Relaxed structures from a DFT study of gaseous Hf(OEt)3; name: triethoxohafnium

They can include metastable forms and fragments. An ion may have rearranged or come apart. Learned potentials proposed many of the starting structures.

The neutral form of Hf(OEt)3 (6 C, 15 H, 1 Hf and 3 O atoms, doublet), relaxed in ωB97X-D3(BJ):
25
pbc="F F F"
Hf -0.26 -0.444 0.223
C 2.088 -0.948 -3.052
C 1.4 -2.004 -2.199
O 0.675 -1.421 -1.151
H 1.346 -0.261 -3.489
H 2.653 -1.417 -3.874
H 2.789 -0.356 -2.443
H 0.714 -2.607 -2.821
H 2.149 -2.699 -1.778
C -2.124 -0.953 3.819
C -1.842 -1.971 2.723
O -1.178 -1.387 1.637
H -2.753 -0.135 3.435
H -1.183 -0.517 4.192
H -2.647 -1.426 4.666
H -1.227 -2.797 3.123
H -2.789 -2.417 2.369
C 0.656 3.144 -1.324
C -0.101 2.86 -0.034
O -0.239 1.484 0.186
H 0.123 2.713 -2.186
H 0.76 4.228 -1.487
H 1.663 2.7 -1.286
H 0.429 3.311 0.824
H -1.104 3.322 -0.073

The cation of Hf(OEt)3 (6 C, 15 H, 1 Hf and 3 O atoms, charge +1, singlet), relaxed in ωB97X-D3(BJ):
25
pbc="F F F"
Hf -1.61 -0.556 -0.837
C 2.081 -0.856 -2.063
C 1.001 -1.895 -2.293
O -0.255 -1.436 -1.787
H 1.835 0.088 -2.574
H 3.041 -1.219 -2.462
H 2.215 -0.656 -0.988
H 0.864 -2.102 -3.365
H 1.238 -2.844 -1.787
C -0.605 -0.66 2.921
C -1.606 -1.593 2.269
O -1.803 -1.239 0.897
H -0.959 0.382 2.89
H 0.375 -0.721 2.42
H -0.463 -0.94 3.976
H -1.263 -2.639 2.298
H -2.588 -1.54 2.765
C 0.506 2.563 0.066
C -0.844 2.62 -0.621
O -1.356 1.3 -0.828
H 1.236 2.012 -0.547
H 0.891 3.581 0.222
H 0.425 2.075 1.051
H -1.582 3.171 -0.017
H -0.775 3.105 -1.607

The anion of Hf(OEt)3 (6 C, 15 H, 1 Hf and 3 O atoms, charge -1, singlet), relaxed in ωB97X-D3(BJ):
25
pbc="F F F"
Hf -0.216 -0.481 0.305
C 1.949 -0.788 -3.113
C 1.4 -1.909 -2.232
O 0.705 -1.416 -1.144
H 1.124 -0.158 -3.483
H 2.501 -1.195 -3.979
H 2.629 -0.146 -2.53
H 0.739 -2.561 -2.841
H 2.241 -2.547 -1.888
C -2.302 -0.948 3.801
C -1.779 -2.006 2.83
O -1.125 -1.442 1.752
H -3.006 -0.275 3.286
H -1.468 -0.337 4.183
H -2.82 -1.416 4.658
H -1.095 -2.691 3.374
H -2.629 -2.627 2.477
C 0.798 2.979 -1.335
C -0.001 2.807 -0.044
O -0.198 1.475 0.27
H 0.269 2.501 -2.174
H 0.948 4.048 -1.572
H 1.784 2.496 -1.238
H 0.533 3.317 0.786
H -0.98 3.321 -0.15
